Relaxed structures: Pmc21 InGaN2(010) [wurtzite (10-10)] on R-3m NaLuS2(10-14)

5 cells of InGaN2(010) on 3 of NaLuS2(10-14), with [201] along [3-2-1-1]; the film is strained by +4.1% and −3.1% in the plane and −0.5% along its normal. The learned potential PET-MAD placed the film on the substrate, for up to three pairs of terminations. DFT then relaxed up to 6 Å on each side of the interface, with the rest of the substrate held and the rest of the film rigid, and the same atoms of each slab alone.

The interface (40 Ga, 40 In, 21 Lu, 80 N, 21 Na and 42 S atoms), relaxed in r2SCAN+rVV10:
244
Lattice="3.8648 7.9165 0 -7.7297 7.9165 0 0 0 53.76" pbc="T T F"
S -5.793 6.633 6.658
S -1.929 6.633 6.658
S 1.936 6.633 6.658
Na -3.861 4.527 6.775
Na 0.004 4.527 6.775
Na -3.861 12.443 6.775
S -1.93 2.329 6.886
S -5.795 10.246 6.886
S -1.93 10.246 6.886
Lu 0.002 0.44 6.986
Lu -3.863 8.357 6.986
Lu 0.002 8.357 6.986
Na -5.797 6.378 9.54
Na -1.932 6.378 9.54
Na 1.932 6.379 9.54
S 0.001 0.579 9.556
Lu -1.932 2.466 9.559
S -3.863 8.496 9.556
S 0.001 8.496 9.556
Lu -5.797 10.383 9.559
Lu -1.932 10.383 9.559
S -3.864 4.301 9.656
S 0 4.301 9.656
S -3.864 12.217 9.656
Na 0 0.369 12.342
S -1.932 2.478 12.254
Lu -3.865 4.328 12.342
Lu 0 4.328 12.342
Na -3.865 8.286 12.342
Na 0 8.286 12.342
S -5.797 10.394 12.254
S -1.932 10.394 12.254
Lu -3.865 12.244 12.342
S -5.797 6.177 12.431
S -1.932 6.177 12.431
S 1.932 6.177 12.431
S -3.865 4.365 15.018
S 0 4.365 15.018
S -3.865 12.281 15.018
Na -1.932 2.256 15.107
Lu -5.797 6.214 15.107
Lu -1.932 6.214 15.107
Lu 1.932 6.214 15.107
Na -5.797 10.173 15.107
Na -1.932 10.173 15.107
S 0 0.148 15.195
S -3.865 8.064 15.195
S 0 8.064 15.195
S -5.797 6.252 17.783
S -1.932 6.252 17.783
S 1.932 6.252 17.783
Lu 0 0.185 17.871
Na -3.865 4.143 17.871
Na 0 4.143 17.871
Lu -3.865 8.101 17.871
Lu 0 8.101 17.871
Na -3.865 12.059 17.871
S -1.932 2.034 17.959
S -5.797 9.951 17.959
S -1.932 9.951 17.959
Na -1.98 6.006 20.521
S -3.87 8.122 20.486
S -0.034 0.262 20.573
S -0.007 3.917 20.603
S 0.034 8.101 20.559
Lu -5.763 9.981 20.613
Lu -1.899 9.955 20.649
Lu 1.855 9.973 20.625
Na -5.863 6.023 20.691
Na 2.047 6.02 20.673
S -0.057 11.808 20.793
S -3.795 11.768 20.867
Lu -0.054 4.062 23.104
Na -3.898 7.834 23.098
S -1.948 5.854 23.195
S -5.868 10.018 23.21
S -1.758 9.825 23.406
S -1.997 2.292 23.515
Lu -3.913 4.267 23.619
S 2.061 5.553 23.638
S -2.086 13.882 23.642
Na -0.153 0.246 23.749
Lu -3.817 11.536 23.689
Na 0.138 7.607 23.861
N -4.076 4.311 25.867
In -5.642 7.269 25.944
In -2.51 8.996 25.945
N -3.513 10.899 25.867
In 0.767 10.274 26.048
In 2.819 5.839 26.106
N -1.008 6.053 26.15
N -6.537 9.161 26.136
N 1.951 7.773 26.155
In -0.172 4.193 26.384
Ga -2.823 5.668 26.785
N -3.69 7.423 26.842
Ga -2.065 12.023 26.784
Ga -5.219 10.415 26.851
Ga -0.495 0.924 26.995
Ga 0.243 7.28 26.991
N -0.659 9.005 26.97
N -2.946 13.739 26.991
N -1.34 2.654 27.135
N 1.772 4.271 27.101
N -1.774 11.396 28.625
N -2.573 5.068 28.671
Ga -4.01 8.053 28.725
N -4.827 9.794 28.673
N -0.205 0.274 28.808
N 0.558 6.637 28.805
Ga -0.95 9.664 28.78
Ga -3.22 14.388 28.81
Ga -1.735 3.338 28.879
Ga 1.428 4.919 28.896
N -5.304 6.824 29.642
N -2.255 8.413 29.637
N 0.079 3.653 29.686
In -4.411 4.861 29.718
In -1.335 6.453 29.736
In -6.678 9.621 29.732
N 0.814 9.995 29.67
In -3.604 11.188 29.713
N -4.523 13.141 29.694
In 1.791 8.059 29.766
In -0.144 4.088 31.777
In -5.554 7.255 31.777
In -2.462 8.838 31.777
In 0.629 10.421 31.777
In -4.781 13.588 31.777
N -4.175 4.451 31.855
N -1.083 6.034 31.855
N 2.009 7.618 31.855
N -6.494 9.201 31.855
N -3.402 10.784 31.855
Ga -0.536 0.944 32.732
Ga -2.855 5.694 32.732
Ga 0.237 7.278 32.732
Ga -5.173 10.444 32.732
Ga -2.082 12.028 32.732
N -1.377 2.679 32.811
N 1.715 4.263 32.811
N -3.696 7.429 32.811
N -0.604 9.012 32.811
N -2.923 13.762 32.811
N -0.217 0.303 34.528
N -2.536 5.053 34.528
N 0.555 6.637 34.528
N -4.855 9.803 34.528
N -1.764 11.387 34.528
Ga -1.694 3.32 34.608
Ga 1.398 4.903 34.608
Ga -4.013 8.07 34.608
Ga -0.921 9.653 34.608
Ga -3.24 14.403 34.608
N 0.076 3.659 35.485
N -5.335 6.826 35.485
N -2.243 8.409 35.485
N 0.849 9.992 35.485
N -4.562 13.159 35.485
In -4.396 4.879 35.563
In -1.304 6.462 35.563
In 1.788 8.046 35.563
In -6.715 9.629 35.563
In -3.623 11.212 35.563
In -0.144 4.088 37.598
In -5.554 7.255 37.598
In -2.462 8.838 37.598
In 0.629 10.421 37.598
In -4.781 13.588 37.598
N -4.175 4.451 37.677
N -1.083 6.034 37.677
N 2.009 7.618 37.677
N -6.494 9.201 37.677
N -3.402 10.784 37.677
Ga -0.536 0.944 38.553
N -1.377 2.679 38.633
N 1.715 4.263 38.633
Ga -2.855 5.694 38.553
Ga 0.237 7.278 38.553
N -3.696 7.429 38.633
N -0.604 9.012 38.633
Ga -5.173 10.444 38.553
Ga -2.082 12.028 38.553
N -2.923 13.762 38.633
N -0.217 0.303 40.35
N -2.536 5.053 40.35
N 0.555 6.637 40.35
N -4.855 9.803 40.35
N -1.764 11.387 40.35
Ga -1.694 3.32 40.429
Ga 1.398 4.903 40.429
Ga -4.013 8.07 40.429
Ga -0.921 9.653 40.429
Ga -3.24 14.403 40.429
N 0.076 3.659 41.306
N -5.335 6.826 41.306
N -2.243 8.409 41.306
N 0.849 9.992 41.306
N -4.562 13.159 41.306
In -4.396 4.879 41.385
In -1.304 6.462 41.385
In 1.788 8.046 41.385
In -6.715 9.629 41.385
In -3.623 11.212 41.385
In -0.14 4.075 43.427
In -5.55 7.242 43.427
In -2.459 8.825 43.427
In 0.633 10.409 43.427
In -4.777 13.575 43.427
N -4.169 4.442 43.49
N -1.077 6.025 43.49
N 2.015 7.609 43.49
N -6.488 9.192 43.49
N -3.396 10.775 43.49
Ga -0.539 0.949 44.311
Ga -2.858 5.699 44.311
Ga 0.234 7.282 44.311
Ga -5.177 10.449 44.311
Ga -2.085 12.032 44.311
N -1.376 2.674 44.449
N 1.716 4.257 44.449
N -3.695 7.424 44.449
N -0.603 9.007 44.449
N -2.922 13.757 44.449
N -0.206 0.287 46.142
N -2.525 5.037 46.142
N 0.567 6.62 46.142
N -4.844 9.787 46.142
N -1.752 11.37 46.142
Ga -1.691 3.301 46.313
Ga 1.401 4.885 46.313
Ga -4.01 8.051 46.313
Ga -0.918 9.635 46.313
Ga -3.237 14.384 46.313
In -4.462 5.013 46.952
In -1.37 6.597 46.952
In 1.722 8.18 46.952
In -6.781 9.763 46.952
In -3.689 11.347 46.952
N 0.06 3.689 47.116
N -5.351 6.855 47.116
N -2.259 8.439 47.116
N 0.833 10.022 47.116
N -4.578 13.189 47.116

The strained slab of Pmc21 InGaN2(010) [wurtzite (10-10)] alone (40 Ga, 40 In and 80 N atoms), relaxed in r2SCAN+rVV10:
160
Lattice="3.8648 7.9165 0 -7.7297 7.9165 0 0 0 34.56" pbc="T T F"
N -4.191 4.477 6.764
N -1.099 6.061 6.764
N 1.993 7.644 6.764
N -6.51 9.227 6.764
N -3.418 10.811 6.764
In -0.209 4.206 6.875
In -5.62 7.373 6.875
In -2.528 8.956 6.875
In 0.563 10.539 6.875
In -4.847 13.706 6.875
Ga -0.531 0.924 7.549
Ga -2.85 5.674 7.549
Ga 0.242 7.258 7.549
Ga -5.169 10.424 7.549
Ga -2.078 12.007 7.549
N -1.371 2.66 7.71
N 1.72 4.244 7.71
N -3.69 7.41 7.71
N -0.598 8.994 7.71
N -2.917 13.743 7.71
N -0.222 0.299 9.417
N -2.541 5.05 9.417
N 0.551 6.633 9.417
N -4.86 9.799 9.417
N -1.768 11.383 9.417
Ga -1.7 3.324 9.535
Ga 1.391 4.907 9.535
Ga -4.019 8.074 9.535
Ga -0.928 9.657 9.535
Ga -3.246 14.407 9.535
N 0.081 3.65 10.367
In -4.394 4.862 10.431
In -1.302 6.446 10.431
N -5.33 6.817 10.367
In 1.79 8.029 10.431
N -2.238 8.4 10.367
In -6.713 9.612 10.431
N 0.854 9.983 10.367
In -3.621 11.196 10.431
N -4.557 13.15 10.367
In -0.147 4.084 12.478
In -5.558 7.251 12.478
In -2.466 8.834 12.478
In 0.626 10.417 12.478
In -4.785 13.584 12.478
N -4.178 4.447 12.556
N -1.087 6.03 12.556
N 2.005 7.614 12.556
N -6.497 9.197 12.556
N -3.405 10.78 12.556
Ga -0.539 0.94 13.433
Ga -2.858 5.69 13.433
Ga 0.234 7.274 13.433
Ga -5.177 10.44 13.433
Ga -2.085 12.024 13.433
N -1.38 2.675 13.512
N 1.712 4.259 13.512
N -3.699 7.425 13.512
N -0.607 9.009 13.512
N -2.926 13.758 13.512
N -0.221 0.299 15.229
N -2.54 5.049 15.229
N 0.552 6.633 15.229
N -4.859 9.799 15.229
N -1.767 11.383 15.229
Ga -1.698 3.316 15.309
Ga 1.394 4.899 15.309
Ga -4.016 8.066 15.309
Ga -0.925 9.649 15.309
Ga -3.244 14.399 15.309
N 0.073 3.655 16.186
N -5.338 6.822 16.186
N -2.246 8.405 16.186
N 0.846 9.988 16.186
N -4.565 13.155 16.186
In -4.399 4.875 16.264
In -1.307 6.458 16.264
In 1.785 8.042 16.264
In -6.718 9.625 16.264
In -3.626 11.208 16.264
In -0.147 4.084 18.299
In -5.558 7.251 18.299
In -2.466 8.834 18.299
In 0.626 10.417 18.299
In -4.785 13.584 18.299
N -4.178 4.447 18.378
N -1.087 6.03 18.378
N 2.005 7.614 18.378
N -6.497 9.197 18.378
N -3.405 10.78 18.378
Ga -0.539 0.94 19.255
N -1.38 2.675 19.334
N 1.712 4.259 19.334
Ga -2.858 5.69 19.255
Ga 0.234 7.274 19.255
N -3.699 7.425 19.334
N -0.607 9.009 19.334
Ga -5.177 10.44 19.255
Ga -2.085 12.024 19.255
N -2.926 13.758 19.334
N -0.221 0.299 21.051
Ga -1.698 3.316 21.131
Ga 1.394 4.899 21.131
N -2.54 5.049 21.051
N 0.552 6.633 21.051
Ga -4.016 8.066 21.131
Ga -0.925 9.649 21.131
N -4.859 9.799 21.051
N -1.767 11.383 21.051
Ga -3.244 14.399 21.131
N 0.073 3.655 22.007
N -5.338 6.822 22.007
N -2.246 8.405 22.007
N 0.846 9.988 22.007
N -4.565 13.155 22.007
In -4.399 4.875 22.086
In -1.307 6.458 22.086
In 1.785 8.042 22.086
In -6.718 9.625 22.086
In -3.626 11.208 22.086
In -0.143 4.071 24.128
In -5.554 7.238 24.128
In -2.462 8.821 24.128
In 0.63 10.405 24.128
In -4.781 13.571 24.128
N -4.172 4.438 24.192
N -1.08 6.021 24.192
N 2.011 7.605 24.192
N -6.491 9.188 24.192
N -3.399 10.771 24.192
Ga -0.542 0.945 25.012
Ga -2.861 5.695 25.012
Ga 0.23 7.278 25.012
Ga -5.18 10.445 25.012
Ga -2.088 12.028 25.012
N -1.38 2.67 25.15
N 1.712 4.253 25.15
N -3.699 7.42 25.15
N -0.607 9.003 25.15
N -2.926 13.753 25.15
N -0.21 0.283 26.843
N -2.529 5.033 26.843
N 0.563 6.616 26.843
N -4.848 9.783 26.843
N -1.756 11.366 26.843
Ga -1.694 3.297 27.014
Ga 1.397 4.881 27.014
Ga -4.013 8.047 27.014
Ga -0.921 9.631 27.014
Ga -3.24 14.381 27.014
In -4.465 5.009 27.653
In -1.374 6.593 27.653
In 1.718 8.176 27.653
In -6.784 9.759 27.653
In -3.692 11.343 27.653
N 0.056 3.685 27.817
N -5.354 6.851 27.817
N -2.263 8.435 27.817
N 0.829 10.018 27.817
N -4.582 13.185 27.817

The interface (40 Ga, 40 In, 21 Lu, 80 N, 21 Na and 42 S atoms), relaxed in r2SCAN+rVV10:
244
Lattice="3.8648 7.9165 0 -7.7297 7.9165 0 0 0 56" pbc="T T F"
S -5.793 6.633 7.618
S -1.929 6.633 7.618
S 1.936 6.633 7.618
Na -3.861 4.527 7.735
Na 0.004 4.527 7.735
Na -3.861 12.443 7.735
S -1.93 2.329 7.846
S -5.795 10.246 7.846
S -1.93 10.246 7.846
Lu 0.002 0.44 7.946
Lu -3.863 8.357 7.946
Lu 0.002 8.357 7.946
S 0.001 0.579 10.516
Lu -1.932 2.466 10.519
Na -5.797 6.378 10.5
Na -1.932 6.378 10.5
Na 1.932 6.379 10.5
S -3.863 8.496 10.516
S 0.001 8.496 10.516
Lu -5.797 10.383 10.519
Lu -1.932 10.383 10.519
S -3.864 4.301 10.616
S 0 4.301 10.616
S -3.864 12.217 10.616
S -1.932 2.478 13.214
S -5.797 10.394 13.214
S -1.932 10.394 13.214
Na 0 0.369 13.302
Lu -3.865 4.328 13.302
Lu 0 4.328 13.302
Na -3.865 8.286 13.302
Na 0 8.286 13.302
Lu -3.865 12.244 13.302
S -5.797 6.177 13.391
S -1.932 6.177 13.391
S 1.932 6.177 13.391
S -3.865 4.365 15.979
S 0 4.365 15.979
S -3.865 12.281 15.979
Na -1.932 2.256 16.067
Lu -5.797 6.214 16.067
Lu -1.932 6.214 16.067
Lu 1.932 6.214 16.067
Na -5.797 10.173 16.067
Na -1.932 10.173 16.067
S 0 0.148 16.155
S -3.865 8.064 16.155
S 0 8.064 16.155
S -5.797 6.252 18.743
S -1.932 6.252 18.743
S 1.932 6.252 18.743
Lu 0 0.185 18.831
Na -3.865 4.143 18.831
Na 0 4.143 18.831
Lu -3.865 8.101 18.831
Lu 0 8.101 18.831
Na -3.865 12.059 18.831
S -1.932 2.034 18.92
S -5.797 9.951 18.92
S -1.932 9.951 18.92
S 0.014 0.205 21.464
Na -5.82 6.006 21.532
S -3.832 8.112 21.525
S -0.037 8.164 21.515
Lu -1.904 2.042 21.559
Na -1.842 6.022 21.614
Na 1.894 6.04 21.61
Lu -5.761 9.973 21.628
Lu -1.994 9.986 21.613
S 0.02 11.834 21.604
S -3.913 11.836 21.742
S 0.037 3.883 21.754
S -1.972 2.044 24.135
Lu -0.031 11.89 24.132
S -1.901 13.67 24.231
Na -3.82 15.774 24.176
S -5.662 9.912 24.33
S -1.998 10.155 24.397
Lu 0.031 3.633 24.485
S 1.771 6.001 24.499
Lu -3.924 12.063 24.544
Na -3.728 7.717 24.669
Na -0.111 8.117 24.714
S -1.814 5.537 24.86
N -0.034 3.246 26.714
Ga 2.26 6.236 26.789
N -4.495 12.483 26.752
Ga -0.961 4.886 27.008
N -2.33 7.901 26.98
N 0.695 9.461 26.957
N -5.376 6.351 27.188
Ga -6.185 7.949 27.267
Ga -3.087 9.537 27.263
Ga -0.066 11.044 27.411
N 3.498 7.685 27.641
In -1.232 1.756 27.696
N 0.482 6.064 27.76
N -4.963 9.359 27.838
In -5.92 11.275 27.781
N -2.668 4.501 27.924
In -0.454 8.009 27.927
N -1.893 10.898 27.948
In -2.791 12.839 27.928
In -3.499 6.481 27.973
N -1.423 2.098 29.943
In 0.704 5.663 29.918
In -3.983 15.202 29.884
N 1.631 3.719 29.962
In -2.361 4.038 30.024
In -4.72 8.842 29.982
N -3.046 13.258 30.048
N -3.769 6.915 30.095
N -0.682 8.456 30.059
In -1.625 10.389 30.059
Ga 0.312 2.489 30.866
Ga -5.115 5.674 30.886
Ga -2.005 7.225 30.911
Ga 1.098 8.814 30.879
Ga -4.348 12.009 30.878
N -1.145 5.496 30.967
N 1.925 7.075 30.955
N -6.595 8.66 30.954
N -3.511 10.269 30.99
N -0.394 11.848 30.981
N -0.008 3.126 32.687
N -5.419 6.292 32.687
N -2.327 7.875 32.687
N 0.765 9.459 32.687
N -4.646 12.626 32.687
Ga -0.85 4.859 32.767
Ga 2.242 6.442 32.767
Ga -6.261 8.026 32.767
Ga -3.169 9.609 32.767
Ga -0.077 11.192 32.767
N -2.621 4.52 33.644
N 0.471 6.103 33.644
N 3.563 7.687 33.644
N -4.94 9.27 33.644
N -1.848 10.853 33.644
In -1.241 1.717 33.722
In -3.56 6.466 33.722
In -0.468 8.05 33.722
In -5.878 11.216 33.722
In -2.787 12.8 33.722
N -1.461 2.144 35.836
N 1.631 3.728 35.836
In -2.401 4.091 35.757
In 0.691 5.674 35.757
N -3.78 6.894 35.836
N -0.688 8.478 35.836
In -4.72 8.841 35.757
In -1.628 10.424 35.757
N -3.007 13.228 35.836
In -3.947 15.174 35.757
Ga 0.31 2.485 36.712
Ga -5.101 5.651 36.712
Ga -2.009 7.234 36.712
Ga 1.083 8.818 36.712
Ga -4.328 11.985 36.712
N -1.168 5.5 36.791
N 1.924 7.083 36.791
N -6.578 8.666 36.791
N -3.486 10.25 36.791
N -0.395 11.833 36.791
N -0.008 3.126 38.508
N -5.419 6.292 38.508
N -2.327 7.875 38.508
N 0.765 9.459 38.508
N -4.646 12.626 38.508
Ga -0.85 4.859 38.588
Ga 2.242 6.442 38.588
Ga -6.261 8.026 38.588
Ga -3.169 9.609 38.588
Ga -0.077 11.192 38.588
In -1.241 1.717 39.543
N -2.621 4.52 39.465
N 0.471 6.103 39.465
In -3.56 6.466 39.543
N 3.563 7.687 39.465
In -0.468 8.05 39.543
N -4.94 9.27 39.465
N -1.848 10.853 39.465
In -5.878 11.216 39.543
In -2.787 12.8 39.543
In -2.401 4.091 41.578
In 0.691 5.674 41.578
In -4.72 8.841 41.578
In -1.628 10.424 41.578
In -3.947 15.174 41.578
N -1.461 2.144 41.657
N 1.631 3.728 41.657
N -3.78 6.894 41.657
N -0.688 8.478 41.657
N -3.007 13.228 41.657
Ga 0.31 2.485 42.534
Ga -5.101 5.651 42.534
Ga -2.009 7.234 42.534
Ga 1.083 8.818 42.534
Ga -4.328 11.985 42.534
N -1.168 5.5 42.613
N 1.924 7.083 42.613
N -6.578 8.666 42.613
N -3.486 10.25 42.613
N -0.395 11.833 42.613
N -0.014 3.133 44.33
N -5.425 6.299 44.33
N -2.333 7.882 44.33
N 0.758 9.466 44.33
N -4.652 12.632 44.33
Ga -0.856 4.871 44.422
Ga 2.236 6.454 44.422
Ga -6.267 8.037 44.422
Ga -3.175 9.621 44.422
Ga -0.083 11.204 44.422
In -1.235 1.698 45.312
N -2.617 4.508 45.289
N 0.474 6.091 45.289
In -3.553 6.448 45.312
N 3.566 7.674 45.289
In -0.462 8.031 45.312
N -4.936 9.258 45.289
N -1.845 10.841 45.289
In -5.872 11.198 45.312
In -2.781 12.781 45.312
N -1.49 2.177 47.48
N 1.602 3.76 47.48
In -2.406 4.112 47.469
In 0.685 5.695 47.469
N -3.809 6.927 47.48
N -0.717 8.51 47.48
In -4.725 8.862 47.469
In -1.634 10.445 47.469
N -3.036 13.26 47.48
In -3.952 15.195 47.469
Ga 0.369 2.351 48.042
Ga -5.042 5.518 48.042
Ga -1.95 7.101 48.042
Ga 1.142 8.684 48.042
Ga -4.269 11.851 48.042
N -1.169 5.508 48.385
N 1.923 7.091 48.385
N -6.58 8.674 48.385
N -3.488 10.258 48.385
N -0.396 11.841 48.385

The strained slab of Pmc21 InGaN2(010) [wurtzite (10-10)] alone (40 Ga, 40 In and 80 N atoms), relaxed in r2SCAN+rVV10:
160
Lattice="3.8648 7.9165 0 -7.7297 7.9165 0 0 0 34.56" pbc="T T F"
N 0 3.135 6.542
N -5.411 6.302 6.542
N -2.319 7.885 6.542
N 0.773 9.469 6.542
N -4.638 12.635 6.542
Ga -0.786 4.725 6.89
Ga 2.306 6.309 6.89
Ga -6.197 7.892 6.89
Ga -3.105 9.475 6.89
Ga -0.013 11.059 6.89
In -1.238 1.738 7.453
N -2.646 4.552 7.46
N 0.446 6.135 7.46
In -3.557 6.488 7.453
N 3.538 7.718 7.46
In -0.465 8.071 7.453
N -4.965 9.302 7.46
N -1.873 10.885 7.46
In -5.876 11.238 7.453
In -2.784 12.821 7.453
N -1.455 2.141 9.646
N 1.636 3.724 9.646
In -2.389 4.079 9.619
In 0.702 5.662 9.619
N -3.775 6.89 9.646
N -0.683 8.474 9.646
In -4.708 8.829 9.619
In -1.617 10.412 9.619
N -3.002 13.223 9.646
In -3.936 15.162 9.619
Ga 0.307 2.502 10.507
Ga -5.104 5.668 10.507
Ga -2.012 7.252 10.507
Ga 1.08 8.835 10.507
Ga -4.331 12.001 10.507
N -1.168 5.512 10.602
N 1.923 7.095 10.602
N -6.579 8.678 10.602
N -3.487 10.262 10.602
N -0.395 11.845 10.602
N -0.005 3.131 12.317
N -5.416 6.298 12.317
N -2.324 7.881 12.317
N 0.768 9.465 12.317
N -4.643 12.631 12.317
Ga -0.848 4.865 12.397
Ga 2.244 6.448 12.397
Ga -6.258 8.031 12.397
Ga -3.166 9.615 12.397
Ga -0.075 11.198 12.397
N -2.618 4.526 13.274
N 0.474 6.109 13.274
N 3.566 7.692 13.274
N -4.937 9.276 13.274
N -1.845 10.859 13.274
In -1.238 1.722 13.352
In -3.557 6.472 13.352
In -0.465 8.056 13.352
In -5.876 11.222 13.352
In -2.784 12.806 13.352
In -2.398 4.097 15.387
In 0.694 5.68 15.387
In -4.717 8.847 15.387
In -1.625 10.43 15.387
In -3.944 15.18 15.387
N -1.459 2.15 15.466
N 1.633 3.734 15.466
N -3.778 6.9 15.466
N -0.686 8.484 15.466
N -3.005 13.233 15.466
Ga 0.313 2.49 16.343
Ga -5.098 5.657 16.343
Ga -2.006 7.24 16.343
Ga 1.086 8.824 16.343
Ga -4.325 11.99 16.343
N -1.165 5.505 16.422
N 1.927 7.089 16.422
N -6.576 8.672 16.422
N -3.484 10.255 16.422
N -0.392 11.839 16.422
N -0.005 3.131 18.139
N -5.416 6.298 18.139
N -2.324 7.881 18.139
N 0.768 9.465 18.139
N -4.643 12.631 18.139
Ga -0.848 4.865 18.218
Ga 2.244 6.448 18.218
Ga -6.258 8.031 18.218
Ga -3.166 9.615 18.218
Ga -0.075 11.198 18.218
N -2.618 4.526 19.095
N 0.474 6.109 19.095
N 3.566 7.692 19.095
N -4.937 9.276 19.095
N -1.845 10.859 19.095
In -1.238 1.722 19.174
In -3.557 6.472 19.174
In -0.465 8.056 19.174
In -5.876 11.222 19.174
In -2.784 12.806 19.174
In -2.398 4.097 21.209
In 0.694 5.68 21.209
In -4.717 8.847 21.209
In -1.625 10.43 21.209
In -3.944 15.18 21.209
N -1.459 2.15 21.287
N 1.633 3.734 21.287
N -3.778 6.9 21.287
N -0.686 8.484 21.287
N -3.005 13.233 21.287
Ga 0.313 2.49 22.164
N -1.165 5.505 22.243
Ga -5.098 5.657 22.164
N 1.927 7.089 22.243
Ga -2.006 7.24 22.164
N -6.576 8.672 22.243
Ga 1.086 8.824 22.164
N -3.484 10.255 22.243
N -0.392 11.839 22.243
Ga -4.325 11.99 22.164
N -0.012 3.138 23.96
N -5.423 6.305 23.96
N -2.331 7.888 23.96
N 0.761 9.472 23.96
N -4.65 12.638 23.96
Ga -0.853 4.877 24.052
Ga 2.238 6.46 24.052
Ga -6.264 8.043 24.052
Ga -3.172 9.626 24.052
Ga -0.08 11.21 24.052
In -1.232 1.704 24.942
N -2.615 4.513 24.919
N 0.477 6.097 24.919
In -3.551 6.454 24.942
N 3.569 7.68 24.919
In -0.459 8.037 24.942
N -4.934 9.263 24.919
N -1.842 10.847 24.919
In -5.87 11.204 24.942
In -2.778 12.787 24.942
N -1.488 2.183 27.11
N 1.604 3.766 27.11
In -2.404 4.118 27.1
In 0.688 5.701 27.1
N -3.806 6.933 27.11
N -0.715 8.516 27.11
In -4.723 8.868 27.1
In -1.631 10.451 27.1
N -3.033 13.266 27.11
In -3.95 15.201 27.1
Ga 0.371 2.357 27.672
Ga -5.039 5.524 27.672
Ga -1.947 7.107 27.672
Ga 1.144 8.69 27.672
Ga -4.266 11.857 27.672
N -1.166 5.513 28.015
N 1.926 7.097 28.015
N -6.577 8.68 28.015
N -3.485 10.263 28.015
N -0.393 11.847 28.015
